Relaxed surfaces of Zr4CN3 (C2/m)

Miller indices refer to the conventional cell with roughly a = 10.8 Å, b = 3.3 Å, c = 5.7 Å, beta = 100.0°. A slab's termination, or an adsorbate's site, needn't be the most stable one. Unless it was free, the lattice is the bulk crystal's, which may come from another functional.

A (31-1) slab (5 C, 15 N and 20 Zr atoms), relaxed in r2SCAN:
40
Lattice="6.5297 0 0 -3.2637 6.5341 0 0 0 24.2663" pbc="T T F"
N 0.01 3.267 7.51
N 3.257 3.292 7.502
C -3.255 6.522 7.468
N -0.007 6.509 7.524
Zr 1.622 1.623 7.637
Zr 4.903 1.627 7.601
Zr -1.635 4.906 7.634
Zr 1.64 4.904 7.621
Zr 3.276 0.03 9.841
Zr 6.519 0.015 9.838
N 1.631 1.626 9.822
C 4.899 1.63 9.806
Zr -0.01 3.23 9.834
N -1.623 4.896 9.802
N 1.624 4.902 9.779
Zr 3.274 3.242 9.852
N 3.247 0.001 12.133
Zr 4.892 1.631 12.108
Zr 1.641 1.651 12.121
N 0.001 3.262 12.133
C 3.266 3.262 12.133
Zr -1.638 4.873 12.146
N -3.245 6.523 12.133
Zr 1.64 4.893 12.158
Zr 0.013 3.294 14.432
Zr 3.258 3.282 14.414
N -1.628 4.898 14.444
Zr 0.013 6.509 14.428
Zr 3.256 6.494 14.426
N 1.626 1.628 14.464
N 4.908 1.622 14.487
C 1.634 4.894 14.461
Zr 1.637 1.618 16.633
Zr 4.892 1.62 16.645
Zr -1.62 4.901 16.63
N 0.009 0.015 16.742
Zr 1.629 4.897 16.665
C 3.258 0.002 16.798
N 3.275 3.231 16.765
N -0.007 3.257 16.756

A (101) slab (5 C, 15 N and 20 Zr atoms), relaxed in r2SCAN:
40
Lattice="3.2642 0 0 0 13.0685 0 0 0 24.2804" pbc="T T F"
N 1.632 1.605 7.517
N 1.632 4.858 7.514
C 1.632 8.163 7.488
N 1.632 11.508 7.51
Zr 0 3.26 7.633
Zr 0 6.544 7.611
Zr 0 9.799 7.624
Zr 0 13.064 7.661
C 0 3.269 9.819
Zr 1.632 4.871 9.846
N 0 6.553 9.788
Zr 1.632 8.184 9.83
N 0 9.783 9.822
N 0 13.045 9.804
Zr 1.632 1.661 9.866
Zr 1.632 11.397 9.864
Zr 0 3.272 12.107
N 1.632 4.894 12.14
N 1.632 8.141 12.118
Zr 0 9.805 12.134
C 1.632 11.428 12.14
Zr 0 13.052 12.147
N 1.632 1.648 12.163
Zr 0 6.516 12.174
Zr 1.632 4.918 14.434
Zr 1.632 8.127 14.414
Zr 1.632 11.46 14.416
N 0 0.005 14.459
Zr 1.632 1.605 14.45
N 0 3.236 14.492
C 0 6.52 14.461
N 0 9.811 14.477
Zr 0 6.528 16.647
Zr 0 9.792 16.62
Zr 0 3.244 16.67
Zr 0 13.058 16.657
C 1.632 1.625 16.792
N 1.632 4.931 16.767
N 1.632 8.183 16.763
N 1.632 11.349 16.771

A (203) slab (14 C, 42 N and 56 Zr atoms), relaxed in r2SCAN:
112
Lattice="6.5284 0 0 1.6321 18.1192 0 0 0 26.6605" pbc="T T F"
N 1.628 1.707 7.557
Zr 3.194 3.054 7.777
Zr 6.597 3.053 7.775
N 1.633 4.606 7.945
N 4.897 4.629 7.899
Zr 3.28 6.242 8.233
Zr 6.509 6.238 8.24
C 1.633 7.855 8.316
C 4.896 7.856 8.316
Zr 3.264 9.436 8.647
Zr 6.529 9.438 8.648
N 1.632 11.12 8.758
N 4.896 11.125 8.757
Zr 3.266 12.656 9.104
Zr 6.528 12.658 9.105
N 1.629 14.251 9.165
N 4.897 14.252 9.162
Zr 1.632 0.955 9.529
Zr 3.263 15.85 9.488
Zr 6.528 15.85 9.488
N 1.628 17.444 9.583
N 4.901 17.442 9.591
Zr 4.898 0.932 9.788
C 3.259 2.623 9.927
C 6.533 2.622 9.937
Zr 1.63 4.246 10.235
Zr 4.897 4.253 10.212
N 3.262 5.929 10.389
N 6.53 5.927 10.393
Zr 1.633 7.535 10.632
Zr 4.896 7.534 10.639
N 3.259 9.131 10.822
N 6.533 9.13 10.823
Zr 1.632 10.734 11.081
Zr 4.897 10.726 11.077
N 3.264 12.359 11.232
N 6.529 12.36 11.233
Zr 1.634 14.01 11.504
Zr 4.896 14.01 11.505
C 3.265 15.619 11.666
C 6.527 15.625 11.663
Zr 1.641 17.227 11.89
Zr 4.882 17.233 11.894
N 4.893 0.748 12.046
N 1.634 0.75 12.068
Zr 3.256 2.343 12.197
Zr 6.537 2.338 12.222
N 1.633 3.946 12.502
N 4.895 3.929 12.478
Zr 3.267 5.561 12.726
Zr 6.524 5.566 12.715
N 1.632 7.186 12.887
N 4.898 7.19 12.888
Zr 3.265 8.842 13.122
Zr 6.528 8.844 13.121
C 1.633 10.447 13.33
C 4.895 10.457 13.331
Zr 3.263 12.062 13.538
Zr 6.529 12.06 13.54
N 1.63 13.714 13.773
N 4.896 13.718 13.773
Zr 3.261 15.343 13.934
Zr 6.532 15.338 13.946
N 1.634 16.975 14.182
N 4.896 16.958 14.159
Zr 4.887 0.447 14.438
Zr 1.64 0.442 14.463
N 3.262 2.035 14.592
N 6.532 2.037 14.615
Zr 1.646 3.671 14.767
Zr 4.887 3.677 14.77
C 3.263 5.285 14.994
C 6.53 5.279 14.998
Zr 1.633 6.894 15.155
Zr 4.894 6.894 15.156
N 3.264 8.545 15.429
N 6.528 8.544 15.428
Zr 1.631 10.178 15.584
Zr 4.897 10.17 15.579
N 3.269 11.773 15.838
N 6.524 11.774 15.838
Zr 1.633 13.37 16.022
Zr 4.896 13.369 16.028
N 3.266 14.975 16.272
N 6.527 14.977 16.268
Zr 1.631 16.651 16.449
Zr 4.898 16.658 16.425
C 1.637 0.162 16.734
C 4.892 0.163 16.724
Zr 6.527 1.853 16.872
Zr 3.265 1.83 17.131
N 1.627 3.462 17.07
N 4.901 3.46 17.078
Zr 3.265 5.054 17.172
Zr 6.529 5.055 17.172
N 1.632 6.652 17.498
N 4.899 6.653 17.496
Zr 3.263 8.248 17.557
Zr 6.529 8.246 17.555
N 1.632 9.779 17.903
N 4.897 9.785 17.902
Zr 3.265 11.468 18.013
Zr 6.528 11.466 18.013
C 1.633 13.048 18.345
C 4.896 13.049 18.345
Zr 3.249 14.662 18.428
Zr 6.547 14.666 18.421
N 4.896 16.298 18.715
N 1.632 16.276 18.762
Zr 3.334 17.85 18.884
Zr 6.46 17.851 18.885
N 3.268 1.078 19.103

A (51-2) slab (14 C, 42 N and 56 Zr atoms), relaxed in r2SCAN:
112
Lattice="8.6373 0 0 3.7045 14.1322 0 0 0 26.3" pbc="T T F"
N 11.397 11.944 7.635
Zr 8.387 2.967 7.765
Zr 10.279 10.168 7.767
N 7.243 1.21 8.026
N 9.067 8.22 8.019
Zr 7.966 6.333 8.231
Zr 9.924 13.324 8.183
C 6.764 4.253 8.274
C 8.591 11.34 8.314
N 4.306 0.375 8.73
Zr 5.504 2.35 8.699
N 6.174 7.413 8.714
Zr 7.367 9.412 8.693
Zr 4.987 5.482 9.059
Zr 6.845 12.588 9.06
N 3.727 3.592 9.157
N 5.6 10.665 9.157
Zr 2.523 1.609 9.384
Zr 4.389 8.642 9.409
Zr 3.752 11.844 9.46
N 3.13 6.715 9.562
N 4.989 13.785 9.577
Zr 1.951 4.766 9.682
C 9.245 2.856 9.821
C 11.109 9.923 9.816
Zr 9.982 7.931 10.024
Zr 8.116 0.896 10.072
N 10.512 13.115 10.234
N 8.644 6.064 10.257
Zr 7.445 4.101 10.53
Zr 9.279 11.162 10.558
N 6.174 2.174 10.746
N 8.015 9.253 10.735
Zr 4.938 0.25 10.995
Zr 6.798 7.312 10.994
N 5.543 5.352 11.144
N 7.398 12.423 11.134
Zr 4.283 3.394 11.412
Zr 6.117 10.476 11.418
C 3.074 1.46 11.526
C 4.926 8.531 11.534
Zr 3.703 6.61 11.785
Zr 5.555 13.67 11.773
N 2.477 4.64 11.89
N 4.332 11.704 11.906
Zr 1.216 2.708 12.067
Zr 3.071 9.783 12.07
N 8.64 0.761 12.313
N 10.492 7.839 12.291
Zr 9.262 5.889 12.52
Zr 11.135 12.947 12.549
N 8.005 3.951 12.744
N 9.869 11.014 12.75
Zr 6.778 1.981 12.944
Zr 8.635 9.043 12.954
C 5.557 0.06 13.139
C 7.398 7.131 13.161
Zr 8.024 12.281 13.346
Zr 6.176 5.211 13.356
N 6.79 10.309 13.55
N 4.95 3.241 13.555
Zr 3.693 1.302 13.78
Zr 5.524 8.377 13.75
N 4.314 6.43 13.986
N 6.167 13.484 14.009
Zr 3.101 4.483 14.233
Zr 4.951 11.541 14.23
N 1.84 2.551 14.41
N 3.689 9.62 14.394
Zr 0.615 0.582 14.515
Zr 2.467 7.654 14.527
C 9.881 5.731 14.774
C 11.733 12.793 14.766
Zr 8.671 3.798 14.888
Zr 10.542 10.848 14.882
N 7.412 1.839 15.156
N 9.261 8.901 15.166
Zr 8.017 6.942 15.304
Zr 9.861 14.012 15.306
N 6.78 5.017 15.554
N 8.644 12.071 15.565
Zr 7.38 10.161 15.741
Zr 5.51 3.091 15.769
N 4.311 1.127 16.043
N 6.147 8.209 16.066
Zr 4.839 6.295 16.228
Zr 6.677 13.393 16.275
C 3.709 4.335 16.479
C 5.55 11.4 16.484
Zr 2.366 2.425 16.618
N 1.187 0.476 16.738
N 3.033 7.539 16.723
Zr 4.27 9.479 16.84
Zr 1.794 5.582 16.916
Zr 3.633 12.682 16.891
N 9.227 3.6 17.142
N 11.059 10.659 17.143
Zr 7.967 1.71 17.241
Zr 9.814 8.736 17.24
Zr 7.45 4.842 17.601
N 8.648 6.816 17.569
Zr 9.292 11.911 17.607
N 10.485 13.91 17.586
C 6.191 2.939 18.026
C 8.068 9.983 17.986
Zr 4.988 0.858 18.069
Zr 6.735 8 18.117
N 5.712 5.981 18.274
N 7.592 13.103 18.281
Zr 4.568 4.225 18.535
Zr 6.38 11.156 18.532
N 5.262 9.38 18.665

A (203) slab (7 C, 21 N and 28 Zr atoms), relaxed in r2SCAN with the first 21 atoms held:
56
Lattice="3.2642 0 0 1.6321 18.1192 0 0 0 26.4323" pbc="T T F"
Zr 1.632 3.69 11.229
C 3.264 5.295 11.436
Zr 1.632 6.899 11.644
N 3.264 8.555 11.86
Zr 1.632 10.166 12.041
N 3.264 11.776 12.269
Zr 1.632 13.386 12.497
N 3.264 14.996 12.679
Zr 1.632 16.652 12.895
C 1.632 0.137 13.102
Zr 3.264 1.742 13.309
N 1.632 3.398 13.526
Zr 3.264 5.008 13.707
N 1.632 6.618 13.935
Zr 3.264 8.228 14.163
N 1.632 9.839 14.344
Zr 3.264 11.495 14.561
C 1.632 13.099 14.768
Zr 3.264 14.704 14.975
N 1.632 16.36 15.191
Zr 3.264 17.97 15.373
Zr 1.632 10.927 7.59
N 3.266 12.378 7.69
Zr 1.632 14.052 8.027
C 3.264 15.653 8.088
Zr 1.633 17.228 8.418
N 1.632 0.809 8.516
Zr 3.264 2.334 8.853
N 1.632 3.938 8.913
Zr 3.264 5.55 9.249
N 1.632 7.137 9.35
Zr 3.264 8.752 9.552
C 1.632 10.437 9.729
Zr 3.264 12.042 10.011
N 1.632 13.739 10.188
Zr 3.265 15.34 10.412
N 1.632 16.935 10.597
Zr 1.633 0.422 10.844
N 3.265 2.045 10.992
N 3.264 1.45 15.61
Zr 1.632 3.047 15.804
N 3.265 4.649 16.042
Zr 1.632 6.302 16.2
C 3.265 7.949 16.463
Zr 1.633 9.62 16.848
N 3.264 11.268 16.824
Zr 1.632 12.862 16.958
N 3.265 14.448 17.301
Zr 1.632 16.048 17.339
N 3.265 17.584 17.69
Zr 3.264 1.139 17.786
C 1.632 2.726 18.119
Zr 3.264 4.346 18.2
N 1.632 5.923 18.464
Zr 3.265 7.618 18.658
N 1.632 8.895 18.776

A (51-2) slab (7 C, 21 N and 28 Zr atoms), relaxed in r2SCAN with the first 22 atoms held:
56
Lattice="7.3048 0 0 -2.1901 8.355 0 0 0 26.0848" pbc="T T F"
Zr 5.834 4.71 10.944
N 0.725 4.005 11.151
Zr 2.938 3.311 11.329
C 5.107 2.612 11.536
Zr -0.028 1.913 11.742
N 2.185 1.22 11.921
Zr 4.38 0.514 12.128
N 4.377 8.16 12.343
Zr -0.741 7.452 12.558
N 1.454 6.746 12.765
Zr 3.667 6.053 12.943
C 5.837 5.354 13.15
Zr 0.701 4.655 13.356
N 2.915 3.961 13.535
Zr 5.11 3.256 13.742
N -0.008 2.547 13.957
Zr 2.178 1.839 14.172
N 4.373 1.133 14.379
Zr 6.587 0.439 14.558
C -0.739 8.096 14.764
Zr 1.431 7.397 14.971
N 3.644 6.703 15.149
N 0.181 8.011 7.643
Zr 2.178 7.378 7.778
N 4.343 6.701 8.035
Zr -0.784 6.242 8.169
C 1.48 5.443 8.301
N 5.869 4.069 8.698
Zr 3.665 4.751 8.668
Zr 0.707 3.436 9.04
N 2.89 2.709 9.129
Zr 5.131 2.039 9.404
Zr 2.21 0.627 9.488
N 0.012 1.331 9.567
C 2.197 8.233 9.847
Zr 4.392 7.62 10.053
N -0.736 6.844 10.238
Zr 1.461 6.143 10.548
N 3.641 5.427 10.726
Zr -1.452 5.984 15.32
N 0.729 5.266 15.558
Zr 2.919 4.545 15.772
N 5.119 3.873 16.036
Zr -0.013 3.087 16.233
C 2.169 2.476 16.477
Zr 4.366 1.665 16.606
N 6.545 1.034 16.744
Zr 1.435 0.307 16.914
N 1.489 8.022 17.184
Zr 3.636 7.268 17.261
Zr 0.749 5.972 17.619
N -1.494 6.603 17.594
C 2.912 5.228 18.035
Zr 5.215 4.599 18.064
N 0.055 3.992 18.294
Zr 2.062 3.338 18.536
